Relaxed point defects in Cu2CdSnTe2S2 (C2)

Each is one defect in a periodic cell, named by the atoms that it adds and removes. Nearby atoms may have rearranged, and its site needn't be the most stable one. Unless it was free, the lattice is the bulk crystal's, which may come from another functional.

Sn in place of one Cu atom (Cd6Cu11S12Sn7Te12, charge +1), loosely relaxed in r2SCAN:
48
Lattice="-3.8516 8.8463 -5.3339 3.8516 8.8463 5.3339 5.2548 0 -10.6106" pbc="T T T"
S 2.172 7.331 -13.905
Cu 2.768 8.758 -12.262
Te 1.006 10.428 -11.337
Te 3.114 13.266 -10.089
Te 2.903 7.46 -10.021
Cu 1.266 11.747 -9.076
Cu 1.131 5.848 -9.028
S 5.498 4.935 -8.551
S -0.513 7.375 -8.565
S 6.046 10.243 -8.467
Sn 3.8 3.241 -7.977
Sn 3.956 8.998 -7.973
Sn 3.977 14.889 -8.01
S 1.734 4.409 -7.377
S 1.911 10.306 -7.423
Cu 0.266 8.789 -6.952
Cu 6.66 11.757 -6.875
Cu 6.607 5.958 -6.826
Te -1.624 10.35 -5.96
Te 4.81 13.296 -5.904
Te 4.761 7.474 -5.809
Cd 2.701 17.553 -5.355
Cd 2.632 5.703 -5.347
Cd 2.721 11.503 -5.31
Te 0.592 13.292 -4.776
Te 0.468 7.391 -4.746
Te 6.972 10.375 -4.694
Cu -1.392 5.866 -3.76
Cu 5.15 8.839 -3.648
Sn -1.599 11.883 -3.354
S 3.425 4.376 -3.273
S 3.442 10.285 -3.184
Sn 1.336 3.165 -2.69
Sn 1.53 8.841 -2.658
Sn 1.308 14.939 -2.634
S -0.77 4.373 -2.154
S 5.799 7.333 -2.07
S -0.484 9.892 -1.783
Cu 4.124 5.834 -1.681
Cu 3.966 11.731 -1.514
Te 2.146 13.304 -0.581
Te 2.3 7.289 -0.545
Cd -0.151 5.957 -0.275
Cd 0.021 17.531 -0.01
Cd 0.067 11.559 0.092
Te 4.328 10.322 0.628
Cu 2.472 8.783 1.612
S 3.095 7.342 3.261

Sn in place of one Cu atom (Cd6Cu11S12Sn7Te12, charge +2, atomic moments summing to 0.7 μB), loosely relaxed in r2SCAN:
48
Lattice="-3.8516 8.8463 -5.3339 3.8516 8.8463 5.3339 5.2548 0 -10.6106" pbc="T T T"
S 2.165 7.334 -13.874
Cu 2.766 8.764 -12.217
Te 0.984 10.384 -11.26
Cd 5.223 17.485 -10.59
Cd 5.296 11.635 -10.485
Te 2.978 7.42 -10.002
Te 3.084 13.294 -10.034
Cu 1.232 11.767 -9.055
Cu 1.169 5.844 -9.021
S -0.496 7.343 -8.568
S 5.692 4.74 -8.476
S 6.032 10.264 -8.479
Sn 3.962 9.004 -7.969
Sn 3.96 14.913 -7.97
Sn 3.82 3.15 -7.931
S 1.8 4.413 -7.374
S 1.917 10.311 -7.432
Cu 0.334 8.744 -6.981
Cu 6.651 11.764 -6.885
Cu 6.628 5.954 -6.792
Te -1.646 10.258 -6.103
Te 4.811 13.303 -5.894
Te 4.767 7.46 -5.831
Cd 2.628 5.727 -5.329
Cd 2.747 11.492 -5.333
Cd 2.661 17.54 -5.319
Te 0.642 13.364 -4.827
Te 0.442 7.397 -4.738
Te 6.948 10.375 -4.697
Cu -1.405 5.859 -3.737
Cu 5.12 8.838 -3.659
Sn -1.472 11.804 -3.659
S 3.403 4.399 -3.253
S 3.412 10.288 -3.193
Sn 1.298 3.199 -2.745
Sn 1.457 8.896 -2.664
Sn 1.312 14.952 -2.59
S -0.78 4.389 -2.116
S 5.771 7.361 -2.062
S -0.596 10.041 -1.839
Cu 4.056 5.908 -1.698
Cu 4.017 11.745 -1.566
Te 2.183 13.291 -0.577
Te 2.236 7.347 -0.538
Cd -0.101 5.861 -0.162
Te 4.302 10.335 0.598
Cu 2.466 8.812 1.624
S 3.083 7.346 3.247

Sn in place of one Cd atom (Cd5Cu12S12Sn7Te12, charge +2), loosely relaxed in r2SCAN:
48
Lattice="-3.8516 8.8463 -5.3339 3.8516 8.8463 5.3339 5.2548 0 -10.6106" pbc="T T T"
S 2.128 7.341 -13.847
Cu 2.793 8.835 -12.243
Te 0.955 10.363 -11.201
Te 3.095 7.411 -10.057
Te 3.071 13.307 -10.054
Cu 1.225 5.866 -9.055
Cu 1.227 11.782 -9.012
S 6.005 4.424 -8.529
S -0.449 7.358 -8.547
S 6.033 10.327 -8.531
Sn 3.884 3.071 -7.972
Sn 3.911 14.917 -7.968
Sn 3.991 9.061 -7.909
S 1.874 4.403 -7.415
S 1.881 10.28 -7.421
Cu 6.692 5.889 -6.906
Cu 0.189 8.817 -6.909
Cu 6.662 11.788 -6.887
Te 4.813 7.389 -5.89
Te -1.661 10.339 -5.887
Te 4.792 13.3 -5.906
Cd 2.628 5.704 -5.31
Cd 2.627 11.592 -5.31
Cd 2.632 17.485 -5.312
Te 0.448 7.392 -4.727
Te 6.926 10.336 -4.726
Te 0.47 13.307 -4.714
Cu -1.416 5.88 -3.706
Cu 5.069 8.815 -3.708
Cu -1.412 11.806 -3.732
S 3.381 4.405 -3.205
S 3.38 10.282 -3.199
Sn 1.373 3.074 -2.656
Sn 1.27 9.067 -2.716
Sn 1.35 14.917 -2.653
S -0.744 4.421 -2.086
S 5.71 7.355 -2.072
S -0.777 10.324 -2.095
Cu 4.031 5.867 -1.563
Cu 4.03 11.779 -1.601
Te 2.161 7.41 -0.561
Te 2.187 13.309 -0.568
Sn 0.002 5.697 -0.004
Cd 0.001 11.636 -0.009
Cd 0.005 17.492 -0.002
Te 4.308 10.358 0.583
Cu 2.464 8.84 1.624
S 3.137 7.348 3.227

Sn in place of one Cd atom (Cd5Cu12S12Sn7Te12, charge +1, atomic moments summing to 0.8 μB), loosely relaxed in r2SCAN:
48
Lattice="-3.8516 8.8463 -5.3339 3.8516 8.8463 5.3339 5.2548 0 -10.6106" pbc="T T T"
S 2.137 7.362 -13.858
Cu 2.81 8.827 -12.236
Te 0.954 10.336 -11.181
Te 3.103 7.418 -10.042
Te 3.091 13.301 -10.008
Cu 1.238 5.883 -9.029
Cu 1.225 11.782 -9.01
S -0.461 7.356 -8.539
S 6.005 10.298 -8.531
S 6.059 4.363 -8.353
Sn 3.935 14.924 -7.953
Sn 3.923 3.092 -7.917
Sn 3.953 9.047 -7.928
S 1.881 4.405 -7.4
S 1.878 10.302 -7.399
Cu 0.178 8.839 -6.918
Cu 6.652 11.772 -6.908
Cu 6.7 5.91 -6.83
Te 4.802 7.415 -5.879
Te -1.676 10.376 -5.912
Te 4.81 13.309 -5.886
Cd 2.629 5.718 -5.311
Cd 2.631 11.62 -5.31
Cd 2.63 17.475 -5.311
Te 0.454 7.415 -4.74
Te 6.938 10.373 -4.706
Te 0.452 13.31 -4.736
Cu -1.44 5.905 -3.787
Cu 5.079 8.838 -3.702
Cu -1.394 11.776 -3.71
S 3.377 4.407 -3.221
S 3.382 10.304 -3.22
Sn 1.337 3.093 -2.704
Sn 1.307 9.047 -2.693
Sn 1.327 14.924 -2.669
S -0.8 4.36 -2.266
S 5.721 7.354 -2.082
S -0.746 10.298 -2.09
Cu 4.019 5.884 -1.591
Cu 4.034 11.779 -1.604
Te 2.157 7.422 -0.575
Te 2.169 13.302 -0.613
Sn 0.004 5.57 -0.005
Cd 0.003 11.623 -0.005
Cd 0.005 17.524 -0.004
Te 4.306 10.334 0.566
Cu 2.45 8.828 1.621
S 3.126 7.362 3.24
